Relaxed structures: Pnna BiNbO4(010) on C2/c Nb2O5(100)

1 cell of BiNbO4(010) on 1 of Nb2O5(100), with [001] along [010]; the film is strained by −2.2% and −2.4% in the plane and +1.3% along its normal. The learned potential PET-MAD placed the film on the substrate, for up to three pairs of terminations. DFT then relaxed up to 6 Å on each side of the interface, with the rest of the substrate held and the rest of the film rigid, and the same atoms of each slab alone.

The interface (8 Bi, 20 Nb and 62 O atoms), relaxed in r2SCAN+rVV10:
90
Lattice="4.868 0 0 0 5.5447 0 0 0 56" pbc="T T F"
O 4.728 2.349 7.422
O 0.142 5.122 7.425
Nb 3.782 0.767 8.223
O 2.331 2.125 8.207
Nb 1.077 3.539 8.222
O 2.537 4.896 8.205
O 4.353 0.87 10.014
O 0.513 3.641 10.014
O 2.152 0.005 11.351
O 2.714 2.777 11.35
Nb 3.685 1.32 11.751
Nb 1.184 4.093 11.752
O 0.352 2.2 12.557
O 4.516 4.972 12.557
O 2.786 1.142 13.649
O 2.082 3.915 13.649
Nb 1.259 2.033 14.464
Nb 3.609 4.805 14.464
O 0.276 0.571 14.847
O 4.592 3.344 14.847
O 1.948 2.5 16.186
O 2.92 5.272 16.186
O 4.592 1.657 17.526
O 0.276 4.429 17.526
Nb 3.609 0.195 17.908
Nb 1.259 2.967 17.908
O 2.082 1.086 18.723
O 2.786 3.858 18.723
O 4.505 0.022 19.817
O 0.348 2.809 19.824
Nb 1.19 0.916 20.577
Nb 3.699 3.698 20.688
O 2.71 2.222 21.028
O 2.131 4.991 21.01
O 0.476 1.367 22.305
O 4.239 4.141 22.437
O 2.065 3.221 23.927
Nb 1.127 1.489 24.041
O 2.722 0.499 24.101
Nb 3.595 4.204 24.291
O 4.56 2.649 24.789
O 0.226 5.511 24.777
Bi 3.688 1.116 26.319
O 3.138 4.407 26.377
O 1.546 1.695 26.517
O 4.392 2.588 28.009
O 0.165 5.459 27.976
Nb 1.177 1.454 28.428
Nb 3.509 4.164 28.361
O 2.714 0.478 28.864
O 1.94 3.275 28.97
O 0.46 1.483 30.316
O 4.198 4.261 30.261
Bi 3.619 0.671 31.374
Bi 1.017 3.444 31.378
O 4.365 2.523 32.558
O 0.272 5.295 32.556
O 2.34 1.319 33.627
O 2.294 4.091 33.63
Nb 1.1 0.144 34.33
Nb 3.538 2.916 34.328
O 4.686 1.28 35.032
O 4.815 4.052 35.032
O 2.702 2.54 36.106
O 1.935 5.316 36.105
Bi 3.452 0.699 37.282
Bi 1.187 3.467 37.287
O 1.93 1.614 38.463
O 2.707 4.389 38.466
O 4.725 0.056 39.54
O 4.785 2.831 39.539
Nb 1.104 1.226 40.24
Nb 3.534 3.999 40.238
O 2.378 0.084 40.942
O 2.263 2.854 40.94
O 0.269 1.6 42.018
O 4.366 4.37 42.021
Bi 3.619 0.671 43.195
Bi 1.017 3.444 43.198
O 4.234 2.62 44.261
O 0.349 5.349 44.332
O 2.019 1.794 45.399
O 2.583 4.555 45.446
Nb 1.042 0.354 46.133
Nb 3.434 3.033 46.058
O 4.415 1.266 46.597
O 0.213 3.934 46.674
O 2.779 3.003 47.891
O 1.637 0.109 47.979
Bi 1.032 3.786 48.59

The strained slab of Pnna BiNbO4(010) alone (8 Bi, 8 Nb and 32 O atoms), relaxed in r2SCAN+rVV10:
48
Lattice="4.868 0 0 0 5.5447 0 0 0 35.84" pbc="T T F"
Bi 3.597 0.363 6.632
O 2.973 4.032 7.221
O 1.828 1.122 7.303
O 4.401 0.194 8.545
O 0.186 2.837 8.572
Nb 3.588 3.779 9.06
Nb 1.206 1.095 9.158
O 2.595 2.335 9.803
O 2.023 5.101 9.758
O 0.373 1.514 10.937
O 4.283 4.323 10.861
Bi 3.605 0.668 12.008
Bi 1.003 3.441 12.011
O 4.351 2.52 13.192
O 0.258 5.292 13.19
O 2.326 1.315 14.261
O 2.28 4.088 14.263
Nb 1.086 0.141 14.963
Nb 3.524 2.913 14.961
O 4.672 1.277 15.665
O 4.801 4.049 15.666
O 2.688 2.537 16.739
O 1.921 5.312 16.738
Bi 3.438 0.696 17.915
Bi 1.173 3.464 17.921
O 1.916 1.611 19.097
O 2.693 4.386 19.099
O 4.711 0.053 20.174
O 4.771 2.828 20.173
Nb 1.09 1.223 20.874
Nb 3.52 3.996 20.871
O 2.364 0.081 21.576
O 2.248 2.851 21.574
O 0.255 1.597 22.652
O 4.352 4.367 22.654
Bi 3.605 0.668 23.828
Bi 1.003 3.441 23.832
O 4.22 2.617 24.894
O 0.335 5.346 24.966
O 2.005 1.791 26.033
O 2.57 4.552 26.08
Nb 3.421 3.03 26.692
Nb 1.028 0.35 26.767
O 4.401 1.263 27.231
O 0.199 3.931 27.308
O 2.765 3.001 28.525
O 1.623 0.106 28.613
Bi 1.018 3.783 29.224
